Relaxed structures: R-3m NaHoS2(0001) on Fm-3m NaH(100)

6 cells of NaHoS2(0001) on 7 of NaH(100), with [1-210] along [01-3]; the film is strained by +3.6% and −4.7% in the plane and +0.7% along its normal. The learned potential PET-MAD placed the film on the substrate, for up to three pairs of terminations. DFT then relaxed up to 6 Å on each side of the interface, with the rest of the substrate held and the rest of the film rigid, and the same atoms of each slab alone.

The interface (56 H, 18 Ho, 74 Na and 36 S atoms), relaxed in r2SCAN+rVV10:
184
Lattice="3.3651 6.7302 0 -10.0954 3.3651 0 0 0 51.2" pbc="T T F"
H -0.002 0.004 6.67
Na -5.045 1.683 6.691
Na -1.68 1.683 6.691
H -6.732 3.369 6.67
H -3.367 3.369 6.67
H -0.002 3.369 6.67
Na -8.41 5.048 6.691
Na -5.045 5.048 6.691
Na -1.68 5.048 6.691
Na 1.685 5.048 6.691
H -6.732 6.734 6.67
H -3.367 6.734 6.67
H -0.002 6.734 6.67
Na -5.045 8.413 6.691
H -5.045 1.69 9.065
H -1.68 1.69 9.065
Na -10.085 3.372 9.059
Na -6.72 3.372 9.059
Na -3.355 3.372 9.059
Na 0.01 3.372 9.059
H -8.41 5.055 9.065
H -5.045 5.055 9.065
H -1.68 5.055 9.065
H 1.685 5.055 9.065
Na -6.72 6.737 9.059
Na -3.355 6.737 9.059
Na 0.01 6.737 9.059
H -5.045 8.42 9.065
H 0 0 11.433
Na -5.048 1.683 11.433
Na -1.683 1.683 11.433
H -6.73 3.365 11.433
H -3.365 3.365 11.433
H 0 3.365 11.433
Na -8.413 5.048 11.433
Na -5.048 5.048 11.433
Na -1.683 5.048 11.433
Na 1.683 5.048 11.433
H -6.73 6.73 11.433
H -3.365 6.73 11.433
H 0 6.73 11.433
Na -5.048 8.413 11.433
Na 0 0 13.813
H -5.048 1.683 13.813
H -1.683 1.683 13.813
Na -6.73 3.365 13.813
Na -3.365 3.365 13.813
Na 0 3.365 13.813
H -8.413 5.048 13.813
H -5.048 5.048 13.813
H -1.683 5.048 13.813
H 1.683 5.048 13.813
Na -6.73 6.73 13.813
Na -3.365 6.73 13.813
Na 0 6.73 13.813
H -5.048 8.413 13.813
H 0 0 16.192
Na -5.048 1.683 16.192
Na -1.683 1.683 16.192
H -6.73 3.365 16.192
H -3.365 3.365 16.192
H 0 3.365 16.192
Na -8.413 5.048 16.192
Na -5.048 5.048 16.192
Na -1.683 5.048 16.192
Na 1.683 5.048 16.192
H -6.73 6.73 16.192
H -3.365 6.73 16.192
H 0 6.73 16.192
Na -5.048 8.413 16.192
Na 0 0 18.572
H -5.048 1.683 18.572
H -1.683 1.683 18.572
Na -6.73 3.365 18.572
Na -3.365 3.365 18.572
Na 0 3.365 18.572
H -8.413 5.048 18.572
H -5.048 5.048 18.572
H -1.683 5.048 18.572
H 1.683 5.048 18.572
Na -6.73 6.73 18.572
Na -3.365 6.73 18.572
Na 0 6.73 18.572
H -5.048 8.413 18.572
H -6.724 3.366 20.85
H -10.061 3.375 20.897
Na 1.64 5.087 20.925
H -3.378 6.699 20.924
H 0.007 6.728 20.875
Na -4.98 8.42 20.936
Na -1.707 1.661 20.988
H -3.366 3.378 20.975
H -0.004 3.35 20.979
Na -8.366 5.025 20.959
Na -5.104 5.021 21
Na -1.663 5.067 20.963
H -6.747 6.734 20.989
Na -1.678 8.401 20.956
Na -6.606 9.99 23.081
Na -3.597 3.219 23.236
Na -3.241 6.824 23.163
Na 0.011 3.528 23.307
H 1.686 5.14 23.256
Na -6.874 6.798 23.332
H -1.532 8.213 23.301
H -5.138 8.296 23.345
H -1.766 4.971 23.441
H -1.539 1.696 23.495
H -8.541 5.121 23.618
H -4.926 5.212 23.605
Na 0.123 6.772 23.992
Na -6.481 4.404 25.099
Na -0.274 1.395 25.422
Na -4.787 8.016 25.448
Na -2.519 4.713 25.478
S -8.386 3.521 26.921
S -4.481 3.515 26.914
S -0.521 3.565 26.923
S -6.711 6.828 26.879
S -2.778 6.925 26.927
S 1.138 6.886 26.891
Ho -2.454 2.394 28.401
Ho -8.614 5.775 28.443
Ho -4.695 5.759 28.436
Ho -0.752 5.788 28.431
Ho -6.969 9.107 28.383
Ho -6.356 2.399 28.473
S -0.438 1.259 29.915
S -2.669 4.641 29.933
S 1.248 4.64 29.942
S -4.938 8.009 29.932
S -6.612 4.646 29.955
S -0.988 8.014 29.956
Na -8.498 3.516 31.73
Na -4.572 3.516 31.73
Na -0.646 3.516 31.73
Na -6.816 6.881 31.73
Na -2.89 6.881 31.73
Na 1.036 6.881 31.73
S -6.408 2.392 33.514
S -2.482 2.392 33.514
S -8.651 5.757 33.514
S -4.725 5.757 33.514
S -0.799 5.757 33.514
S -6.969 9.122 33.514
Ho -0.458 1.272 35.03
Ho -6.628 4.638 35.03
Ho -2.702 4.638 35.03
Ho 1.224 4.638 35.03
Ho -4.945 8.003 35.03
Ho -1.019 8.003 35.03
S -8.532 3.517 36.546
S -4.606 3.517 36.546
S -0.68 3.517 36.546
S -6.849 6.882 36.546
S -2.923 6.882 36.546
S 1.003 6.882 36.546
Na -6.442 2.394 38.329
Na -2.516 2.394 38.329
Na -8.685 5.759 38.329
Na -4.759 5.759 38.329
Na -0.833 5.759 38.329
Na -7.002 9.124 38.329
S -0.487 1.263 40.12
S -6.631 4.638 40.11
S -2.73 4.628 40.12
S 1.221 4.638 40.11
S -4.974 7.993 40.12
S -1.022 8.003 40.11
Ho -8.543 3.522 41.639
Ho -0.691 3.522 41.639
Ho -2.935 6.887 41.639
Ho -4.646 3.497 41.654
Ho -6.89 6.862 41.654
Ho 0.962 6.862 41.654
S -6.541 2.402 43.163
S -2.61 2.377 43.207
S -4.854 5.742 43.207
S -8.784 5.767 43.163
S -0.932 5.767 43.163
S -7.097 9.107 43.207
Na -0.602 1.273 44.578
Na -2.846 4.638 44.578
Na -5.089 8.003 44.578

The strained slab of R-3m NaHoS2(0001) alone (18 Ho, 18 Na and 36 S atoms), relaxed in r2SCAN+rVV10:
72
Lattice="3.3651 6.7302 0 -10.0954 3.3651 0 0 0 33.6" pbc="T T F"
Na -0.3 1.266 7.28
Na -2.543 4.631 7.28
Na -4.787 7.996 7.28
S -8.382 3.53 8.648
S -0.53 3.53 8.648
S -2.774 6.896 8.648
S -4.462 3.505 8.691
S -6.705 6.87 8.691
S 1.147 6.87 8.691
Ho -6.351 2.404 10.19
Ho -2.46 2.381 10.19
Ho -4.703 5.747 10.19
Ho -8.595 5.77 10.19
Ho -0.743 5.769 10.19
Ho -6.946 9.112 10.19
S -0.42 1.276 11.703
S -6.611 4.631 11.709
S -2.663 4.641 11.703
S 1.241 4.631 11.709
S -4.906 8.006 11.703
S -1.002 7.996 11.709
Na -8.491 3.511 13.498
Na -4.565 3.511 13.498
Na -0.639 3.511 13.498
Na -6.808 6.876 13.498
Na -2.882 6.876 13.498
Na 1.044 6.876 13.498
S -6.4 2.387 15.281
S -2.474 2.387 15.281
S -8.644 5.752 15.281
S -4.718 5.752 15.281
S -0.792 5.752 15.281
S -6.961 9.117 15.281
Ho -0.451 1.267 16.797
Ho -6.62 4.633 16.797
Ho -2.694 4.633 16.797
Ho 1.232 4.633 16.797
Ho -4.938 7.998 16.797
Ho -1.012 7.998 16.797
S -8.524 3.512 18.314
S -4.598 3.512 18.314
S -0.672 3.512 18.314
S -6.842 6.877 18.314
S -2.916 6.877 18.314
S 1.01 6.877 18.314
Na -6.434 2.389 20.096
Na -2.508 2.389 20.096
Na -8.678 5.754 20.096
Na -4.752 5.754 20.096
Na -0.826 5.754 20.096
Na -6.995 9.119 20.096
S -0.479 1.258 21.887
S -6.623 4.633 21.877
S -2.723 4.623 21.887
S 1.229 4.633 21.877
S -4.966 7.988 21.887
S -1.015 7.998 21.877
Ho -8.536 3.517 23.406
Ho -4.639 3.492 23.421
Ho -0.684 3.517 23.406
Ho -6.883 6.857 23.421
Ho -2.927 6.882 23.406
Ho 0.969 6.857 23.421
S -6.534 2.397 24.93
S -8.777 5.762 24.93
S -0.925 5.762 24.93
S -2.603 2.372 24.974
S -4.846 5.737 24.974
S -7.09 9.102 24.974
Na -0.595 1.268 26.346
Na -2.838 4.633 26.346
Na -5.082 7.998 26.346
